Relaxed surfaces of Ta3Se2 (I4/mmm)

Miller indices refer to the conventional cell with roughly a = 3.4 Å, c = 17.0 Å. A slab's termination, or an adsorbate's site, needn't be the most stable one. Unless it was free, the lattice is the bulk crystal's, which may come from another functional.

A (001) slab (4 Se and 6 Ta atoms), relaxed in r2SCAN+D4:
10
Lattice="3.3793 0 0 0 3.3793 0 0 0 29.1103" pbc="T T F"
Se 0 0 7.437
Ta 1.69 1.69 8.694
Ta 0 0 10.243
Ta 1.69 1.69 11.796
Se 0 0 13.046
Se 1.69 1.69 16.064
Ta 0 0 17.314
Ta 1.69 1.69 18.868
Ta 0 0 20.416
Se 1.69 1.69 21.673
